Relaxed crystal structures

FeCoSi2 (P21), relaxed in r2SCAN:
{"group": "P2_1", "cell": {"a": 4.407, "b": 4.405, "c": 4.409, "beta": 90.22}, "sites": [["Fe", "2a", 0.1415, 0.137, 0.8872], ["Co", "2a", 0.3626, 0.8577, 0.3924], ["Si", "2a", 0.8437, 0.8375, 0.5955], ["Si", "2a", 0.6584, 0.1534, 0.0887]]}

FeCoGe2 (P21), relaxed in r2SCAN:
{"group": "P2_1", "cell": {"a": 4.681, "b": 4.582, "c": 4.647, "beta": 90.18}, "sites": [["Fe", "2a", 0.1281, 0.135, 0.8876], ["Co", "2a", 0.3692, 0.8664, 0.3853], ["Ge", "2a", 0.8371, 0.8411, 0.5874], ["Ge", "2a", 0.654, 0.1619, 0.0914]]}

Rh2FeGa (Fm-3m), relaxed in r2SCAN:
{"group": "Fm-3m", "cell": {"a": 5.987}, "sites": [["Fe", "4a", 0, 0, 0], ["Ga", "4b", 0.5, 0.5, 0.5], ["Rh", "8c", 0.25, 0.25, 0.25]]}

FeRuGa6 (Cmmm), relaxed in r2SCAN:
{"group": "Cmmm", "cell": {"a": 8.996, "b": 8.917, "c": 6.6}, "sites": [["Fe", "4g", 0.3429, 0, 0], ["Ru", "4j", 0, 0.1597, 0.5], ["Ga", "4e", 0.25, 0.25, 0], ["Ga", "4f", 0.25, 0.25, 0.5], ["Ga", "8o", 0.1594, 0, 0.2566], ["Ga", "8n", 0, 0.3492, 0.2274]]}

FePt2Zn (I4/mmm), relaxed in r2SCAN:
{"group": "I4/mmm", "cell": {"a": 3.971, "c": 7.154}, "sites": [["Fe", "2a", 0, 0, 0], ["Pt", "4d", 0, 0.5, 0.25], ["Zn", "2b", 0, 0, 0.5]]}

FeCoSi2 (P21), relaxed in r2SCAN:
{"group": "P2_1", "cell": {"a": 8.822, "b": 4.403, "c": 4.408, "beta": 89.95}, "sites": [["Fe", "2a", 0.0702, 0.137, 0.8876], ["Co", "2a", 0.5688, 0.1408, 0.893], ["Co", "2a", 0.1818, 0.8569, 0.3871], ["Fe", "2a", 0.6783, 0.8617, 0.3921], ["Si", "2a", 0.422, 0.8444, 0.5893], ["Si", "2a", 0.9202, 0.8394, 0.594], ["Si", "2a", 0.3265, 0.1601, 0.09], ["Si", "2a", 0.8302, 0.1546, 0.0955]]}

FeCoSi2 (Fm-3m), relaxed in r2SCAN:
{"group": "Fm-3m", "cell": {"a": 5.49}, "sites": [["Fe", "4a", 0, 0, 0], ["Co", "4b", 0.5, 0.5, 0.5], ["Si", "8c", 0.25, 0.25, 0.25]]}
